Relaxed structures: FrScSe2

In FrScSe2, every Se atom was replaced by S or Te. Each began in the structure of FrScSe2, and the atoms and the lattice relaxed within its symmetry.

FrScSe2 (P63/mmc), relaxed in SG4 (VASP):
{"group": "P6_3/mmc", "cell": {"a": 4.001, "c": 16.537}, "sites": [["Fr", "2c", "1/3", "2/3", 0.25], ["Sc", "2a", 0, 0, 0], ["Se", "4f", "1/3", "2/3", 0.5879]]}

FrScSe2 (P63/mmc), relaxed in r2SCAN+D3(BJ) (our DFT code):
{"group": "P6_3/mmc", "cell": {"a": 4.034, "c": 16.739}, "sites": [["Fr", "2c", "1/3", "2/3", 0.25], ["Sc", "2a", 0, 0, 0], ["Se", "4f", "1/3", "2/3", 0.587]]}

FrScS2 (P63/mmc), relaxed in PBEsol (our DFT code):
{"group": "P6_3/mmc", "cell": {"a": 3.853, "c": 15.907}, "sites": [["Fr", "2c", "1/3", "2/3", 0.25], ["S", "4f", "1/3", "2/3", 0.5858], ["Sc", "2a", 0, 0, 0]]}

FrScS2 (P63/mmc), relaxed in SG4 (VASP):
{"group": "P6_3/mmc", "cell": {"a": 3.846, "c": 15.892}, "sites": [["Fr", "2c", "1/3", "2/3", 0.25], ["S", "4f", "1/3", "2/3", 0.5861], ["Sc", "2a", 0, 0, 0]]}

FrScS2 (P63/mmc), relaxed in HSE06 (VASP):
{"group": "P6_3/mmc", "cell": {"a": 3.903, "c": 16.098}, "sites": [["Fr", "2c", "1/3", "2/3", 0.25], ["S", "4f", "1/3", "2/3", 0.5849], ["Sc", "2a", 0, 0, 0]]}

FrScTe2 (P63/mmc), relaxed in SG4 (VASP):
{"group": "P6_3/mmc", "cell": {"a": 4.276, "c": 17.668}, "sites": [["Fr", "2c", "1/3", "2/3", 0.25], ["Sc", "2a", 0, 0, 0], ["Te", "4f", "1/3", "2/3", 0.5899]]}

FrScTe2 (P63/mmc), relaxed in r2SCAN+D3(BJ) (our DFT code):
{"group": "P6_3/mmc", "cell": {"a": 4.327, "c": 17.885}, "sites": [["Fr", "2c", "1/3", "2/3", 0.25], ["Sc", "2a", 0, 0, 0], ["Te", "4f", "1/3", "2/3", 0.5891]]}

FrScS2 (P63/mmc), held on the lattice of FrScSe2, relaxed in r2SCAN (our DFT code):
{"group": "P6_3/mmc", "cell": {"a": 4.064, "c": 16.819}, "sites": [["Fr", "2c", "1/3", "2/3", 0.25], ["S", "4f", "1/3", "2/3", 0.5809], ["Sc", "2a", 0, 0, 0]]}

FrScS2 (P63/mmc), held on the lattice of FrScSe2, relaxed in PBEsol (our DFT code):
{"group": "P6_3/mmc", "cell": {"a": 4.007, "c": 16.538}, "sites": [["Fr", "2c", "1/3", "2/3", 0.25], ["S", "4f", "1/3", "2/3", 0.5819], ["Sc", "2a", 0, 0, 0]]}

FrScS2 (P63/mmc), held on the lattice of FrScSe2, relaxed in SG4 (VASP):
{"group": "P6_3/mmc", "cell": {"a": 4.001, "c": 16.537}, "sites": [["Fr", "2c", "1/3", "2/3", 0.25], ["S", "4f", "1/3", "2/3", 0.582], ["Sc", "2a", 0, 0, 0]]}

FrScS2 (P63/mmc), held on the lattice of FrScSe2, relaxed in HSE06 (VASP):
{"group": "P6_3/mmc", "cell": {"a": 4.063, "c": 16.737}, "sites": [["Fr", "2c", "1/3", "2/3", 0.25], ["S", "4f", "1/3", "2/3", 0.5809], ["Sc", "2a", 0, 0, 0]]}
